Relaxed point defects in Sr2Ta2O7 (Fd-3m)

Each is one defect in a periodic cell, named by the atoms that it adds and removes. Nearby atoms may have rearranged, and its site needn't be the most stable one. Unless it was free, the lattice is the bulk crystal's, which may come from another functional.

Ta in place of one O atom (O55Sr16Ta17, charge -2, atomic moments summing to 0.7 μB), loosely relaxed in r2SCAN:
88
Lattice="0 10.6395 0 -10.6395 0 0 0 0 10.6395" pbc="T T T"
Ta -7.872 8.067 0.095
O -1.299 4.063 0.673
O -6.566 9.284 0.872
O -3.847 9.785 1.087
O -9.357 1.373 1.312
O -1.93 1.409 1.317
O -3.961 3.368 1.286
O -9.334 4.637 1.317
O -7.291 6.606 1.347
O -3.971 6.598 1.314
O -0.67 6.665 1.313
O -9.281 8.666 1.376
O -6.717 3.919 1.982
O -1.272 9.316 1.995
Ta -5.296 10.543 2.391
Ta -2.721 0.082 2.536
Ta -5.314 2.481 2.512
Sr -0.034 2.713 2.647
Ta -7.995 5.235 2.642
Sr -2.647 5.272 2.654
Sr -5.376 7.596 2.735
Ta -0.044 7.975 2.661
Sr -8.343 0.008 2.762
O -9.302 6.641 3.31
O -4.068 1.235 3.645
O -6.486 9.535 3.777
O -3.337 9.234 3.904
O -1.333 0.684 4.004
O -6.706 2.043 4.025
O -8.71 3.979 4.002
O -4.633 3.977 4.031
O -1.335 3.991 4.029
O -6.691 5.957 4.022
O -1.34 7.278 3.984
O -9.967 9.263 4.064
O -4.008 6.615 4.647
O -9.364 1.326 4.677
Ta -0.102 0.012 5.312
Ta -7.975 2.626 5.295
Sr -2.699 2.644 5.309
Ta -5.32 5.21 5.296
Sr -10.621 5.343 5.311
Sr -7.933 8.009 5.266
Ta -2.726 8.004 5.253
Sr -5.357 0.032 5.562
O -6.677 3.987 6.044
O -1.385 9.314 5.996
O -9.254 6.732 6.578
O -5.997 6.651 6.642
O -1.985 6.666 6.625
O -4.033 8.655 6.59
O -7.325 1.323 6.663
O -0.692 1.336 6.675
O -3.978 1.364 6.739
O -9.323 3.368 6.665
O -3.991 4.64 6.673
O -9.343 9.979 6.681
O -1.33 4.01 7.297
O -6.702 9.296 7.282
Ta -2.644 5.368 7.937
Ta -8.03 0 7.994
Sr -2.62 0.019 8.001
Ta -10.637 2.693 7.961
Sr -5.317 2.739 7.993
Sr -7.973 5.372 7.954
Sr -10.615 7.994 7.957
Ta -5.333 7.977 7.976
O -3.984 6.656 8.634
O -9.327 1.345 8.654
O -4.62 9.304 9.205
O -6.694 0.719 9.305
O -1.28 2.02 9.316
O -9.954 4.037 9.286
O -6.694 4.026 9.299
O -3.297 4.068 9.307
O -1.29 6.024 9.269
O -6.64 7.343 9.341
O -1.304 9.292 9.299
O -8.611 9.341 9.378
O -3.925 1.472 9.846
O -9.268 6.694 10.01
Ta -5.206 0.172 10.481
Sr -0.029 0.011 10.631
Sr -8.01 2.672 10.616
Ta -2.618 2.761 10.633
Sr -5.313 5.269 10.632
Ta -10.591 5.389 10.599
Sr -2.659 7.943 10.6

Ta in place of one Sr atom (O56Sr15Ta17, charge +3), loosely relaxed in r2SCAN:
88
Lattice="0 10.6395 0 -10.6395 0 0 0 0 10.6395" pbc="T T T"
Sr -5.309 5.327 0.028
Ta -0.007 5.335 0.007
Ta -5.305 10.633 0.006
Ta -2.654 2.631 0.061
Sr -7.936 2.705 0.056
Ta -8.004 7.981 0.061
Sr -2.608 8.034 0.068
O -1.298 3.956 0.647
O -6.683 9.342 0.646
O -9.725 0.914 0.934
O -6.017 1.349 1.298
O -3.971 3.31 1.312
O -9.291 4.623 1.299
O -0.665 6.639 1.341
O -7.328 6.668 1.312
O -3.943 6.697 1.307
O -4.001 9.975 1.342
O -2.021 1.342 1.391
O -9.298 8.619 1.39
O -6.651 3.988 1.992
O -1.39 9.25 2.064
Sr -0.031 2.591 2.626
Sr -8.046 10.609 2.626
Ta -5.31 2.649 2.661
Ta -7.992 5.326 2.663
Sr -2.65 5.325 2.673
Sr -5.316 7.988 2.674
Ta -0.016 7.991 2.676
Ta -2.652 10.62 2.677
O -4.016 1.322 3.331
O -9.317 6.624 3.33
O -1.284 3.917 3.938
O -6.723 9.354 3.937
O -1.336 0.651 4.016
O -6.674 1.978 3.955
O -8.661 3.966 3.956
O -4.661 3.981 3.982
O -6.658 5.978 3.982
O -1.331 7.293 4.032
O -9.989 9.304 4.016
O -3.346 9.309 4.033
O -9.317 1.322 4.628
O -3.995 6.644 4.669
Ta -7.969 2.666 5.246
Sr -2.679 2.644 5.305
Ta -5.323 5.315 5.315
Sr -0.01 5.341 5.276
Sr -7.998 7.962 5.304
Ta -2.663 7.972 5.32
Sr -5.301 10.629 5.274
Ta -0.011 10.63 5.346
O -6.663 3.977 5.959
O -1.334 9.306 6.046
O -7.31 1.336 6.633
O -9.302 3.33 6.632
O -3.961 1.275 6.693
O -0.653 1.331 6.688
O -4.002 4.654 6.666
O -5.985 6.637 6.665
O -9.362 6.678 6.693
O -2.014 6.652 6.696
O -3.987 8.626 6.696
O -9.308 9.987 6.688
O -1.346 3.988 7.296
O -6.651 9.292 7.296
Ta -7.854 -0.001 7.882
Ta -10.638 2.788 7.881
Sr -5.296 2.675 7.982
Sr -7.963 5.343 7.982
Ta -2.701 5.332 8
Ta -5.306 7.94 7.998
Sr -0.048 7.937 7.989
Sr -2.701 10.588 7.991
O -9.297 1.344 8.666
O -4.025 6.614 8.697
O -6.627 0.662 9.281
O -3.246 3.917 9.292
O -9.976 4.012 9.281
O -1.347 6.012 9.321
O -6.723 7.394 9.292
O -4.628 9.292 9.322
O -1.064 1.785 9.43
O -6.678 3.962 9.354
O -8.857 9.576 9.429
O -0.996 9.644 9.651
Ta -10.35 0.287 9.981
O -3.931 1.293 9.97
O -9.346 6.708 9.97
